Relaxed structures from a DFT study of MeOH adsorbed on bare monoclinic HfO2(001)

They can include metastable forms and reference structures, such as a clean host or a free molecule. Learned potentials proposed many of the starting structures, and made any amorphous part.

A slab (CH4Hf32O65), relaxed in r2SCAN+rVV10 with the first 24 atoms held:
102
Lattice="10.179 0 0 0 10.3684 0 0 0 27" pbc="T T F"
O 4.043 3.686 5
O 9.132 3.686 5
O 4.043 8.87 5
O 9.132 8.87 5
O 1.29 1.035 5.263
O 6.38 1.035 5.263
O 1.29 6.219 5.263
O 6.38 6.219 5.263
Hf 2.806 4.949 5.895
Hf 7.896 4.949 5.895
Hf 2.806 10.133 5.895
Hf 7.896 10.133 5.895
Hf 0.106 2.399 6.099
Hf 5.196 2.399 6.099
Hf 0.106 7.583 6.099
Hf 5.196 7.583 6.099
O 1.55 3.67 6.667
O 6.64 3.67 6.667
O 1.55 8.854 6.667
O 6.64 8.854 6.667
O 3.633 1.3 6.998
O 8.723 1.3 6.998
O 3.633 6.484 6.998
O 8.723 6.484 6.998
O 3.925 3.968 7.589
O 9.017 3.966 7.589
O 3.924 9.149 7.596
O 9.015 9.153 7.596
O 0.875 1.598 7.984
O 5.964 1.599 7.985
O 0.875 6.782 7.986
O 5.96 6.788 7.99
Hf 2.464 2.814 8.469
Hf 7.556 2.813 8.467
Hf 2.461 7.999 8.476
Hf 7.552 8 8.472
Hf 4.749 0.234 8.817
Hf 9.835 0.24 8.82
Hf 4.744 5.421 8.816
Hf 9.833 5.421 8.819
O 1.221 4.167 9.298
O 6.327 4.187 9.278
O 1.227 9.362 9.293
O 6.321 9.358 9.297
O 3.199 1.316 9.723
O 8.29 1.323 9.723
O 3.186 6.493 9.73
O 8.284 6.506 9.726
O 3.589 3.855 10.188
O 8.685 3.864 10.197
O 3.582 9.031 10.215
O 8.674 9.05 10.213
O 5.555 1.001 10.642
O 0.462 6.199 10.649
O 0.476 1.022 10.651
O 5.538 6.179 10.662
Hf 7.128 4.94 11.11
Hf 2.061 4.967 11.102
Hf 2.045 10.13 11.12
Hf 7.131 10.136 11.121
Hf 4.315 2.367 11.455
Hf 9.432 2.393 11.465
Hf 4.313 7.545 11.493
Hf 9.404 7.559 11.467
O 5.928 3.55 11.909
O 0.823 3.634 11.981
O 0.804 8.785 11.95
O 5.895 8.782 11.956
O 2.867 1.209 12.347
O 7.974 1.234 12.334
O 7.914 6.42 12.341
O 2.824 6.414 12.362
O 3.173 3.895 12.876
O 8.246 3.898 12.887
O 3.148 9.067 12.927
O 8.229 9.085 12.938
O 5.241 1.51 13.263
O 0.171 1.57 13.303
O 0.1 6.729 13.289
O 5.196 6.718 13.317
Hf 6.726 2.756 13.79
Hf 1.592 7.963 13.826
Hf 6.635 8.003 13.842
Hf 1.553 2.921 13.858
Hf 3.968 0.244 14.024
Hf 9.107 0.238 14.024
Hf 8.977 5.472 14.026
Hf 3.958 5.368 14.092
O 5.609 4.159 14.613
O 0.269 4.192 14.678
O 0.438 9.354 14.679
O 5.457 9.366 14.69
O 7.861 1.472 14.932
O 2.736 6.719 14.944
O 2.796 1.554 14.971
O 7.783 6.744 14.959
H 3.229 2.965 15.621
O 2.955 3.947 15.605
H 1.88 5.283 16.718
C 2.364 4.326 16.875
H 1.638 3.569 17.165
H 3.159 4.408 17.615

A slab (CH4Hf32O65), relaxed in r2SCAN+rVV10 with the first 24 atoms held:
102
Lattice="10.179 0 0 0 10.3684 0 0 0 27" pbc="T T F"
O 4.043 3.686 5
O 9.132 3.686 5
O 4.043 8.87 5
O 9.132 8.87 5
O 1.29 1.035 5.263
O 6.38 1.035 5.263
O 1.29 6.219 5.263
O 6.38 6.219 5.263
Hf 2.806 4.949 5.895
Hf 7.896 4.949 5.895
Hf 2.806 10.133 5.895
Hf 7.896 10.133 5.895
Hf 0.106 2.399 6.099
Hf 5.196 2.399 6.099
Hf 0.106 7.583 6.099
Hf 5.196 7.583 6.099
O 1.55 3.67 6.667
O 6.64 3.67 6.667
O 1.55 8.854 6.667
O 6.64 8.854 6.667
O 3.633 1.3 6.998
O 8.723 1.3 6.998
O 3.633 6.484 6.998
O 8.723 6.484 6.998
O 3.925 3.968 7.589
O 9.017 3.966 7.589
O 3.924 9.149 7.596
O 9.015 9.153 7.596
O 0.875 1.598 7.984
O 5.965 1.598 7.985
O 0.875 6.781 7.986
O 5.961 6.788 7.99
Hf 2.464 2.814 8.469
Hf 7.556 2.814 8.467
Hf 2.461 8 8.476
Hf 7.552 8 8.472
Hf 4.749 0.235 8.817
Hf 9.835 0.24 8.819
Hf 4.744 5.421 8.816
Hf 9.832 5.421 8.819
O 1.221 4.167 9.299
O 6.326 4.187 9.278
O 1.227 9.362 9.293
O 6.32 9.358 9.297
O 3.198 1.316 9.723
O 8.29 1.323 9.723
O 3.186 6.493 9.73
O 8.284 6.507 9.726
O 3.589 3.856 10.188
O 8.684 3.864 10.197
O 3.582 9.031 10.215
O 8.674 9.05 10.213
O 5.555 1.002 10.642
O 0.462 6.199 10.649
O 0.476 1.023 10.651
O 5.538 6.181 10.662
Hf 7.127 4.941 11.109
Hf 2.061 4.967 11.102
Hf 2.045 10.13 11.12
Hf 7.131 10.136 11.121
Hf 4.315 2.367 11.455
Hf 9.432 2.394 11.465
Hf 4.313 7.546 11.493
Hf 9.404 7.559 11.467
O 5.927 3.551 11.91
O 0.822 3.635 11.981
O 0.803 8.786 11.95
O 5.894 8.783 11.956
O 2.866 1.21 12.346
O 7.973 1.235 12.334
O 7.914 6.421 12.341
O 2.824 6.414 12.362
O 3.172 3.896 12.877
O 8.245 3.899 12.887
O 3.147 9.069 12.927
O 8.229 9.086 12.938
O 5.24 1.51 13.263
O 0.171 1.571 13.302
O 0.1 6.729 13.289
O 5.196 6.719 13.316
Hf 6.725 2.757 13.79
Hf 1.591 7.965 13.826
Hf 6.635 8.004 13.842
Hf 1.552 2.922 13.859
Hf 3.967 0.245 14.023
Hf 9.106 0.239 14.024
Hf 8.977 5.472 14.026
Hf 3.958 5.369 14.092
O 5.607 4.16 14.614
O 0.267 4.191 14.679
O 0.437 9.355 14.68
O 5.456 9.366 14.691
O 7.86 1.474 14.932
O 2.736 6.72 14.943
O 2.794 1.554 14.97
O 7.782 6.744 14.959
H 3.229 2.973 15.627
O 2.951 3.951 15.608
H 1.874 5.291 16.715
C 2.357 4.333 16.875
H 1.629 3.578 17.166
H 3.149 4.416 17.618

A slab (CH4Hf32O65), relaxed in r2SCAN+rVV10 with the first 24 atoms held:
102
Lattice="10.179 0 0 0 10.3684 0 0 0 27" pbc="T T F"
O 4.043 3.686 5
O 9.132 3.686 5
O 4.043 8.87 5
O 9.132 8.87 5
O 1.29 1.035 5.263
O 6.38 1.035 5.263
O 1.29 6.219 5.263
O 6.38 6.219 5.263
Hf 2.806 4.949 5.895
Hf 7.896 4.949 5.895
Hf 2.806 10.133 5.895
Hf 7.896 10.133 5.895
Hf 0.106 2.399 6.099
Hf 5.196 2.399 6.099
Hf 0.106 7.583 6.099
Hf 5.196 7.583 6.099
O 1.55 3.67 6.667
O 6.64 3.67 6.667
O 1.55 8.854 6.667
O 6.64 8.854 6.667
O 3.633 1.3 6.998
O 8.723 1.3 6.998
O 3.633 6.484 6.998
O 8.723 6.484 6.998
O 3.929 3.964 7.594
O 9.019 3.969 7.572
O 9.014 9.146 7.593
O 3.925 9.157 7.595
O 0.872 1.598 7.987
O 5.963 1.597 7.987
O 0.873 6.788 7.986
O 5.963 6.782 7.994
Hf 2.471 2.804 8.47
Hf 7.562 2.808 8.457
Hf 2.466 7.996 8.468
Hf 7.55 8.004 8.479
Hf 4.735 0.247 8.825
Hf 9.847 0.222 8.82
Hf 4.749 5.414 8.824
Hf 9.829 5.422 8.807
O 1.248 4.196 9.266
O 6.308 4.151 9.303
O 1.233 9.345 9.303
O 6.313 9.37 9.299
O 3.183 1.306 9.718
O 8.289 1.307 9.724
O 3.196 6.501 9.728
O 8.278 6.496 9.727
O 8.692 3.853 10.138
O 3.608 3.858 10.213
O 3.588 9.044 10.205
O 8.665 9.03 10.207
O 0.467 0.989 10.641
O 5.555 1.031 10.669
O 0.45 6.182 10.658
O 5.545 6.185 10.665
Hf 2.041 4.942 11.087
Hf 7.152 4.937 11.103
Hf 2.057 10.145 11.124
Hf 7.133 10.142 11.108
Hf 9.421 2.387 11.423
Hf 4.382 2.426 11.522
Hf 9.389 7.534 11.495
Hf 4.319 7.566 11.46
O 0.874 3.531 11.874
O 5.884 8.797 11.94
O 5.945 3.634 12.042
O 0.761 8.827 11.971
O 2.896 1.25 12.34
O 7.9 1.292 12.344
O 2.798 6.442 12.34
O 7.898 6.391 12.359
O 8.346 3.873 12.758
O 3.162 3.913 12.916
O 3.122 9.101 12.914
O 8.222 9.077 12.883
O 0.128 1.527 13.251
O 0.075 6.739 13.318
O 5.16 6.744 13.31
O 5.249 1.613 13.382
Hf 6.94 2.674 13.828
Hf 1.606 2.779 13.79
Hf 1.534 7.997 13.819
Hf 6.636 8.01 13.836
Hf 9.15 0.137 13.999
Hf 3.975 0.272 14.036
Hf 3.802 5.53 14.006
Hf 8.973 5.361 14.082
O 0.508 4.205 14.584
O 5.439 9.35 14.686
O 5.296 4.216 14.776
O 0.419 9.334 14.751
O 7.83 1.225 14.933
O 2.709 1.492 14.941
O 7.786 6.789 14.925
O 2.657 6.761 14.974
O 7.878 3.948 15.271
H 5.907 4.63 15.403
C 8.12 3.676 16.65
H 9.107 3.221 16.764
H 7.369 2.984 17.036
H 8.08 4.611 17.215

A slab (CH4Hf32O65), relaxed in r2SCAN+rVV10 with the first 24 atoms held:
102
Lattice="10.179 0 0 0 10.3684 0 0 0 27" pbc="T T F"
O 4.043 3.686 5
O 9.132 3.686 5
O 4.043 8.87 5
O 9.132 8.87 5
O 1.29 1.035 5.263
O 6.38 1.035 5.263
O 1.29 6.219 5.263
O 6.38 6.219 5.263
Hf 2.806 4.949 5.895
Hf 7.896 4.949 5.895
Hf 2.806 10.133 5.895
Hf 7.896 10.133 5.895
Hf 0.106 2.399 6.099
Hf 5.196 2.399 6.099
Hf 0.106 7.583 6.099
Hf 5.196 7.583 6.099
O 1.55 3.67 6.667
O 6.64 3.67 6.667
O 1.55 8.854 6.667
O 6.64 8.854 6.667
O 3.633 1.3 6.998
O 8.723 1.3 6.998
O 3.633 6.484 6.998
O 8.723 6.484 6.998
O 3.929 3.964 7.594
O 9.018 3.969 7.572
O 9.014 9.146 7.593
O 3.925 9.157 7.595
O 0.872 1.598 7.987
O 5.963 1.597 7.987
O 0.873 6.788 7.986
O 5.963 6.783 7.994
Hf 2.471 2.805 8.47
Hf 7.561 2.808 8.457
Hf 2.465 7.997 8.468
Hf 7.55 8.004 8.479
Hf 4.735 0.248 8.825
Hf 9.847 0.223 8.82
Hf 4.748 5.414 8.824
Hf 9.828 5.422 8.807
O 1.248 4.196 9.266
O 6.308 4.151 9.303
O 1.233 9.345 9.303
O 6.313 9.371 9.299
O 3.182 1.307 9.718
O 8.288 1.307 9.724
O 3.196 6.502 9.728
O 8.277 6.496 9.727
O 8.691 3.853 10.137
O 3.607 3.858 10.213
O 3.587 9.044 10.205
O 8.664 9.03 10.207
O 0.467 0.989 10.641
O 5.554 1.032 10.669
O 0.449 6.183 10.658
O 5.545 6.185 10.665
Hf 2.04 4.942 11.087
Hf 7.151 4.937 11.103
Hf 2.056 10.146 11.124
Hf 7.132 10.142 11.108
Hf 9.42 2.387 11.423
Hf 4.381 2.426 11.522
Hf 9.389 7.534 11.495
Hf 4.318 7.566 11.46
O 0.872 3.532 11.874
O 5.883 8.797 11.94
O 5.944 3.635 12.042
O 0.76 8.828 11.971
O 2.895 1.25 12.339
O 7.898 1.293 12.345
O 2.796 6.442 12.34
O 7.897 6.391 12.359
O 8.346 3.873 12.758
O 3.161 3.914 12.915
O 3.121 9.101 12.914
O 8.221 9.077 12.883
O 0.127 1.527 13.251
O 0.074 6.74 13.318
O 5.158 6.745 13.311
O 5.248 1.613 13.381
Hf 6.939 2.675 13.827
Hf 1.605 2.78 13.79
Hf 1.532 7.999 13.819
Hf 6.635 8.01 13.836
Hf 9.149 0.138 14
Hf 3.974 0.273 14.036
Hf 3.799 5.531 14.006
Hf 8.973 5.361 14.082
O 0.506 4.206 14.584
O 5.438 9.351 14.686
O 5.289 4.216 14.778
O 0.417 9.335 14.752
O 7.829 1.227 14.934
O 2.708 1.492 14.941
O 7.786 6.791 14.925
O 2.655 6.763 14.974
O 7.872 3.952 15.268
H 5.9 4.633 15.403
C 8.086 3.693 16.653
H 9.064 3.227 16.79
H 7.32 3.015 17.034
H 8.047 4.634 17.208

A slab (CH4Hf32O65), relaxed in r2SCAN+rVV10 with the first 24 atoms held:
102
Lattice="10.179 0 0 0 10.3684 0 0 0 27" pbc="T T F"
O 4.043 3.686 5
O 9.132 3.686 5
O 4.043 8.87 5
O 9.132 8.87 5
O 1.29 1.035 5.263
O 6.38 1.035 5.263
O 1.29 6.219 5.263
O 6.38 6.219 5.263
Hf 2.806 4.949 5.895
Hf 7.896 4.949 5.895
Hf 2.806 10.133 5.895
Hf 7.896 10.133 5.895
Hf 0.106 2.399 6.099
Hf 5.196 2.399 6.099
Hf 0.106 7.583 6.099
Hf 5.196 7.583 6.099
O 1.55 3.67 6.667
O 6.64 3.67 6.667
O 1.55 8.854 6.667
O 6.64 8.854 6.667
O 3.633 1.3 6.998
O 8.723 1.3 6.998
O 3.633 6.484 6.998
O 8.723 6.484 6.998
O 3.923 3.965 7.593
O 9.013 3.968 7.597
O 3.92 9.148 7.603
O 9.019 9.151 7.593
O 0.874 1.601 7.988
O 5.965 1.6 7.981
O 0.874 6.787 7.984
O 5.967 6.781 7.981
Hf 2.456 2.822 8.474
Hf 7.55 2.817 8.473
Hf 2.453 8.008 8.483
Hf 7.555 7.998 8.468
Hf 4.747 0.24 8.812
Hf 9.837 0.238 8.823
Hf 4.739 5.428 8.81
Hf 9.833 5.427 8.817
O 1.224 4.18 9.297
O 6.309 4.174 9.292
O 1.235 9.373 9.307
O 6.322 9.364 9.28
O 3.199 1.326 9.725
O 8.287 1.325 9.729
O 3.201 6.517 9.727
O 8.29 6.509 9.722
O 3.576 3.87 10.209
O 8.663 3.865 10.218
O 3.59 9.061 10.242
O 8.686 9.054 10.204
O 5.554 1.006 10.634
O 0.478 6.211 10.636
O 5.554 6.195 10.633
O 0.461 1.015 10.656
Hf 7.118 4.95 11.115
Hf 2.036 4.955 11.127
Hf 7.127 10.126 11.108
Hf 2.057 10.166 11.146
Hf 4.305 2.363 11.451
Hf 9.393 2.368 11.471
Hf 4.334 7.558 11.468
Hf 9.434 7.572 11.466
O 0.784 3.611 11.949
O 5.955 8.724 11.92
O 5.896 3.592 11.956
O 0.855 8.784 11.963
O 2.811 1.29 12.346
O 2.857 6.429 12.349
O 7.973 6.396 12.331
O 7.924 1.209 12.354
O 3.135 3.911 12.923
O 8.289 9.046 12.911
O 8.228 3.863 12.957
O 3.184 9.13 13.034
O 5.223 1.498 13.219
O 0.094 1.528 13.289
O 0.171 6.717 13.266
O 5.25 6.66 13.255
Hf 1.595 2.761 13.81
Hf 6.639 2.791 13.824
Hf 6.752 7.886 13.79
Hf 1.599 8.015 13.849
Hf 9.034 0.224 14.044
Hf 3.95 5.436 14.036
Hf 9.126 5.388 14.02
Hf 4.071 0.267 14.191
O 5.632 9.258 14.626
O 0.434 4.139 14.687
O 5.446 4.125 14.684
O 0.363 9.344 14.689
O 2.678 1.502 14.945
O 7.879 6.606 14.94
O 2.74 6.708 14.95
O 7.734 1.44 14.974
H 6.1 0.825 15.98
O 5.14 1.012 16.028
H 3.758 2.136 17
H 5.384 2.86 16.96
C 4.822 1.935 17.087
H 5.046 1.469 18.047

A slab (CH4Hf32O65), relaxed in r2SCAN+rVV10 with the first 24 atoms held:
102
Lattice="10.179 0 0 0 10.3684 0 0 0 27" pbc="T T F"
O 4.043 3.686 5
O 9.132 3.686 5
O 4.043 8.87 5
O 9.132 8.87 5
O 1.29 1.035 5.263
O 6.38 1.035 5.263
O 1.29 6.219 5.263
O 6.38 6.219 5.263
Hf 2.806 4.949 5.895
Hf 7.896 4.949 5.895
Hf 2.806 10.133 5.895
Hf 7.896 10.133 5.895
Hf 0.106 2.399 6.099
Hf 5.196 2.399 6.099
Hf 0.106 7.583 6.099
Hf 5.196 7.583 6.099
O 1.55 3.67 6.667
O 6.64 3.67 6.667
O 1.55 8.854 6.667
O 6.64 8.854 6.667
O 3.633 1.3 6.998
O 8.723 1.3 6.998
O 3.633 6.484 6.998
O 8.723 6.484 6.998
O 3.923 3.976 7.6
O 9.016 3.957 7.586
O 3.925 9.147 7.604
O 9.022 9.154 7.565
O 0.875 1.602 7.985
O 5.964 1.59 7.998
O 0.879 6.778 7.972
O 5.964 6.775 7.986
Hf 7.569 7.984 8.449
Hf 2.466 2.809 8.473
Hf 7.553 2.814 8.473
Hf 2.462 7.994 8.479
Hf 4.753 0.223 8.834
Hf 9.83 0.237 8.809
Hf 4.728 5.438 8.826
Hf 9.858 5.402 8.807
O 1.232 4.146 9.315
O 6.299 4.178 9.296
O 6.295 9.308 9.319
O 1.25 9.386 9.279
O 3.198 1.31 9.735
O 8.266 1.304 9.731
O 3.187 6.494 9.717
O 8.306 6.485 9.698
O 8.697 9.037 10.107
O 8.651 3.833 10.188
O 3.582 3.851 10.22
O 3.61 9.053 10.238
O 0.511 6.197 10.593
O 0.442 1.013 10.659
O 5.537 0.983 10.684
O 5.562 6.233 10.688
Hf 7.121 4.925 11.088
Hf 2.06 4.971 11.131
Hf 7.153 10.096 11.104
Hf 2.056 10.168 11.109
Hf 9.472 7.588 11.38
Hf 9.358 2.341 11.499
Hf 4.307 2.365 11.479
Hf 4.392 7.639 11.535
O 0.907 8.732 11.872
O 5.856 3.613 11.953
O 0.675 3.719 11.984
O 5.952 8.835 12.105
O 2.725 1.344 12.348
O 7.968 6.427 12.278
O 2.928 6.461 12.338
O 7.867 1.17 12.367
O 8.434 8.993 12.708
O 8.188 3.866 12.866
O 3.078 3.961 12.918
O 3.14 9.179 12.972
O 0.191 6.698 13.196
O 0.011 1.564 13.312
O 5.132 1.552 13.361
O 5.258 6.841 13.44
Hf 7.06 7.697 13.714
Hf 1.494 2.824 13.789
Hf 1.575 8.024 13.807
Hf 6.591 2.856 13.867
Hf 9.247 5.262 13.926
Hf 3.934 5.492 14.045
Hf 8.885 0.194 14.083
Hf 3.719 0.429 14.145
O 0.368 9.38 14.597
O 5.396 4.21 14.696
O 0.451 4.159 14.788
O 7.788 1.683 14.936
O 7.978 6.375 14.895
O 2.686 6.728 14.946
O 2.528 1.668 15.02
O 7.29 9.328 14.966
H 6.528 9.759 15.389
O 4.574 9.803 15.59
H 3.964 8.24 16.788
C 4.489 9.196 16.868
H 5.491 9.017 17.268
H 3.948 9.847 17.559
